Relaxed crystal structures

CuAuGa2Te4 (I-4), relaxed in r2SCAN:
{"group": "I-4", "cell": {"a": 6.14, "c": 12.154}, "sites": [["Au", "2a", 0, 0, 0], ["Cu", "2c", 0, 0.5, 0.25], ["Ga", "2b", 0, 0, 0.5], ["Ga", "2d", 0, 0.5, 0.75], ["Te", "8g", 0.2495, 0.261, 0.1296]]}

CuAuGaAlTe4 (I-4), relaxed in r2SCAN:
{"group": "I-4", "cell": {"a": 6.136, "c": 12.175}, "sites": [["Au", "2a", 0, 0, 0], ["Cu", "2c", 0, 0.5, 0.25], ["Al", "2b", 0, 0, 0.5], ["Ga", "2d", 0, 0.5, 0.75], ["Te", "8g", 0.2508, 0.2616, 0.1293]]}

CuAuGa2Te4 (Pc), relaxed in r2SCAN:
{"group": "Pn", "cell": {"a": 8.628, "b": 7.442, "c": 7.115, "beta": 90}, "sites": [["Au", "2a", 0.625, 0.8421, 0], ["Cu", "2a", 0.8729, 0.3398, -0.0085], ["Ga", "2a", 0.1252, 0.8241, -0.0116], ["Ga", "2a", 0.3718, 0.331, -0.0112], ["Te", "2a", 0.6153, 0.8354, 0.3792], ["Te", "2a", 0.8726, 0.3373, 0.3533], ["Te", "2a", 0.1296, 0.8167, 0.3622], ["Te", "2a", 0.3759, 0.3395, 0.3626]]}

CuAu3Ga2Al2Te8 (P-4), relaxed in r2SCAN:
{"group": "P-4", "cell": {"a": 6.199, "c": 12.214}, "sites": [["Cu", "1a", 0, 0, 0], ["Au", "1d", 0.5, 0.5, 0.5], ["Au", "2g", 0, 0.5, 0.2419], ["Ga", "1b", 0, 0, 0.5], ["Ga", "1c", 0.5, 0.5, 0], ["Al", "2g", 0, 0.5, 0.7517], ["Te", "4h", 0.254, 0.2377, 0.1188], ["Te", "4h", 0.7589, 0.7506, 0.6274]]}

CuAu3Ga2Al2Te8 (P2/m), relaxed in r2SCAN:
{"group": "P2/m", "cell": {"a": 7.072, "b": 6.696, "c": 10.312, "beta": 90.02}, "sites": [["Cu", "1d", 0.5, 0, 0], ["Au", "1e", 0.5, 0.5, 0], ["Au", "1c", 0, 0, 0.5], ["Au", "1f", 0, 0.5, 0.5], ["Ga", "2i", 0, 0.2488, 0], ["Al", "2l", 0.5, 0.25, 0.5], ["Te", "2m", 0.2136, 0, 0.1357], ["Te", "2n", 0.8005, 0.5, 0.1453], ["Te", "2n", 0.6998, 0.5, 0.6454], ["Te", "2m", 0.3002, 0, 0.6456]]}

CuAu3Ga2Al2Te8 (P2), relaxed in r2SCAN:
{"group": "P2", "cell": {"a": 6.189, "b": 12.224, "c": 6.2, "beta": 90.03}, "sites": [["Cu", "1a", 0, 0, 0], ["Au", "1d", 0.5, 0.4995, 0.5], ["Au", "1b", 0, 0.2411, 0.5], ["Au", "1c", 0.5, 0.759, 0], ["Al", "1a", 0, 0.4995, 0], ["Al", "1b", 0, 0.7511, 0.5], ["Ga", "1d", 0.5, -0.0001, 0.5], ["Ga", "1c", 0.5, 0.2478, 0], ["Te", "2e", 0.2525, 0.1183, 0.2383], ["Te", "2e", 0.2371, 0.881, 0.7457], ["Te", "2e", 0.7602, 0.6268, 0.7516], ["Te", "2e", 0.7516, 0.3731, 0.2412]]}
